Relaxed surfaces of Ba6CuSb2 (P-62m)

Miller indices refer to the conventional cell with roughly a = 9.2 Å, c = 5.1 Å. A slab's termination, or an adsorbate's site, needn't be the most stable one. Unless it was free, the lattice is the bulk crystal's, which may come from another functional.

A (10-10) slab (24 Ba, 4 Cu and 8 Sb atoms), relaxed in r2SCAN:
36
Lattice="10.2494 0 0 5.1247 9.2256 0 0 0 30.5542" pbc="T T F"
Ba 7.687 7.683 7.569
Ba 12.812 7.683 7.569
Ba 5.125 3.503 8.733
Ba 10.249 3.503 8.733
Sb 5.125 0.131 8.947
Sb 10.249 0.131 8.947
Ba 5.125 6.718 11.217
Ba 10.249 6.718 11.217
Ba 2.562 0.837 11.341
Ba 7.687 0.837 11.341
Cu 2.562 4.391 11.37
Cu 7.687 4.391 11.37
Ba 5.125 3.292 13.205
Ba 10.249 3.292 13.205
Sb 5.125 9.056 13.966
Sb 10.249 9.056 13.966
Ba 7.687 6.449 14.665
Ba 12.812 6.449 14.665
Ba 2.562 1.846 15.872
Ba 7.687 1.846 15.872
Sb 5.125 4.44 16.584
Sb 10.249 4.44 16.584
Ba 5.125 7.876 17.358
Ba 10.249 7.876 17.358
Ba 7.687 5.342 19.202
Ba 12.812 5.342 19.202
Cu 7.687 8.881 19.208
Cu 12.812 8.881 19.208
Ba 5.125 1.988 19.34
Ba 10.249 1.988 19.34
Sb 5.125 4.594 21.622
Sb 10.249 4.594 21.622
Ba 5.125 7.969 21.825
Ba 10.249 7.969 21.825
Ba 2.562 2.931 22.99
Ba 7.687 2.931 22.99

A (11-20) slab (36 Ba, 6 Cu and 12 Sb atoms), relaxed in r2SCAN with the first 18 atoms held:
54
Lattice="10.2494 0 0 0 15.9856 0 0 0 28.4701" pbc="T T F"
Ba 0 2.001 12.507
Ba 5.125 2.001 12.507
Ba 0 13.984 12.507
Ba 5.125 13.984 12.507
Cu 2.562 0 13.669
Cu 7.687 0 13.669
Sb 0 5.33 13.658
Sb 5.125 5.33 13.658
Sb 0 10.655 13.658
Sb 5.125 10.655 13.658
Ba 2.562 7.993 14.358
Ba 7.687 7.993 14.358
Ba 2.562 3.393 15.61
Ba 7.687 3.393 15.61
Ba 2.562 12.592 15.61
Ba 7.687 12.592 15.61
Ba 0 0 15.963
Ba 5.125 0 15.963
Ba 0 5.702 7.596
Ba 5.125 5.702 7.596
Ba 0 10.284 7.596
Ba 5.125 10.284 7.596
Ba 2.562 0 9.064
Ba 7.687 0 9.064
Cu 2.562 7.993 9.148
Cu 7.687 7.993 9.148
Sb 0 2.683 9.217
Sb 5.125 2.683 9.217
Sb 0 13.303 9.217
Sb 5.125 13.303 9.217
Ba 2.562 4.579 10.857
Ba 7.687 4.579 10.857
Ba 2.562 11.406 10.857
Ba 7.687 11.406 10.857
Ba 0 7.993 11.181
Ba 5.125 7.993 11.181
Ba 0 6.029 17.303
Ba 5.125 6.029 17.303
Ba 0 9.957 17.303
Ba 5.125 9.957 17.303
Sb 0 2.566 18.249
Sb 5.125 2.566 18.249
Sb 0 13.419 18.249
Sb 5.125 13.419 18.249
Cu 2.562 7.993 18.569
Cu 7.687 7.993 18.569
Ba 2.562 0 18.984
Ba 7.687 0 18.984
Ba 2.562 4.169 20.045
Ba 7.687 4.169 20.045
Ba 2.562 11.817 20.045
Ba 7.687 11.817 20.045
Ba 0 7.993 20.927
Ba 5.125 7.993 20.927

A (21-30) slab (48 Ba, 8 Cu and 16 Sb atoms), relaxed in r2SCAN with the first 24 atoms held:
72
Lattice="10.2494 0 0 5.1247 24.417 0 0 0 28.9143" pbc="T T F"
Cu 7.687 15.697 12.435
Cu 12.812 15.697 12.435
Sb 5.125 20.933 13.43
Sb 10.249 20.933 13.43
Ba 2.562 11.998 13.701
Ba 7.687 11.998 13.701
Ba 5.125 5.232 13.933
Ba 10.249 5.232 13.933
Sb 5.125 1.746 14.435
Sb 10.249 1.746 14.435
Ba 7.687 23.416 14.62
Ba 12.812 23.416 14.62
Ba 5.125 9.162 14.688
Ba 10.249 9.162 14.688
Ba 5.125 15.264 14.687
Ba 10.249 15.264 14.687
Ba 7.687 18.663 14.982
Ba 12.812 18.663 14.982
Cu 2.562 6.978 15.451
Cu 7.687 6.978 15.451
Sb 5.125 12.215 16.446
Sb 10.249 12.215 16.446
Ba 2.562 3.279 16.717
Ba 7.687 3.279 16.717
Ba 7.68 22.913 7.55
Ba 12.805 22.913 7.55
Ba 7.688 18.225 7.832
Ba 12.813 18.225 7.832
Ba 5.114 2.775 8.323
Ba 10.239 2.775 8.323
Sb 5.124 20.539 8.512
Sb 10.249 20.539 8.512
Cu 2.57 0.893 9.606
Cu 7.695 0.893 9.606
Ba 5.024 13.751 10.409
Ba 10.149 13.751 10.409
Sb 5.117 5.373 10.601
Sb 10.242 5.373 10.601
Ba 2.56 7.958 10.944
Ba 7.685 7.958 10.944
Ba 7.683 20.892 11.044
Ba 12.807 20.892 11.044
Ba 5.128 24.102 11.302
Ba 10.252 24.102 11.302
Ba 5.119 17.717 11.374
Ba 10.244 17.717 11.374
Sb 5.128 10.566 11.643
Sb 10.252 10.566 11.643
Ba 2.556 3.132 11.821
Ba 7.68 3.132 11.821
Ba 5.12 20.85 17.103
Ba 10.245 20.85 17.103
Sb 5.129 17.33 17.484
Sb 10.254 17.33 17.484
Ba 7.688 14.717 17.641
Ba 12.813 14.717 17.641
Ba 5.133 0.247 17.886
Ba 10.258 0.247 17.886
Ba 4.974 6.626 18.042
Ba 10.098 6.626 18.042
Ba 2.527 10.392 17.973
Ba 7.652 10.392 17.973
Cu 7.678 22.263 18.802
Cu 12.803 22.263 18.802
Sb 5.131 3.424 19.183
Sb 10.256 3.424 19.183
Ba 7.702 18.82 19.543
Ba 12.826 18.82 19.543
Ba 2.565 2.153 21.003
Ba 7.69 2.153 21.003
Ba 5.107 22.332 21.131
Ba 10.232 22.332 21.131

A (0001) slab (36 Ba, 6 Cu and 12 Sb atoms), relaxed in r2SCAN with the first 18 atoms held:
54
Lattice="9.2146 0 0 0 15.9856 0 0 0 28.6118" pbc="T T F"
Cu 0.009 0 13.025
Ba 5.306 0 13.025
Ba 1.951 3.393 13.025
Ba 6.558 4.6 13.025
Ba 0.699 7.993 13.025
Cu 4.617 7.993 13.025
Ba 6.558 11.386 13.025
Ba 1.951 12.592 13.025
Ba 2.304 0 15.587
Ba 8.062 2.001 15.587
Sb 4.606 2.663 15.587
Sb 9.213 5.33 15.587
Ba 3.455 5.992 15.587
Ba 6.911 7.993 15.587
Ba 3.455 9.994 15.587
Sb 9.213 10.655 15.587
Sb 4.606 13.323 15.587
Ba 8.062 13.984 15.587
Ba 5.728 0 7.865
Ba 1.73 2.998 7.868
Ba 6.338 4.995 7.868
Ba 1.121 7.993 7.865
Ba 6.338 10.99 7.868
Ba 1.73 12.988 7.868
Cu 9.198 0 8.483
Cu 4.591 7.993 8.483
Sb 4.59 2.673 10.325
Sb 9.197 5.32 10.325
Sb 9.197 10.666 10.325
Sb 4.59 13.312 10.325
Ba 2.369 0 10.587
Ba 8.01 2.041 10.591
Ba 3.403 5.952 10.591
Ba 6.977 7.993 10.587
Ba 3.403 10.033 10.591
Ba 8.01 13.945 10.591
Cu 0.015 0 18.185
Ba 1.763 3.23 18.23
Ba 6.37 4.763 18.23
Cu 4.622 7.993 18.185
Ba 6.37 11.223 18.23
Ba 1.763 12.756 18.23
Ba 5.476 0 18.25
Ba 0.869 7.993 18.25
Sb 4.497 2.669 20.487
Sb 9.104 5.324 20.487
Sb 9.104 10.661 20.487
Sb 4.497 13.317 20.487
Ba 2.515 0 21.181
Ba 7.122 7.993 21.181
Ba 7.752 2.335 21.337
Ba 3.144 5.658 21.337
Ba 3.144 10.327 21.337
Ba 7.752 13.651 21.337
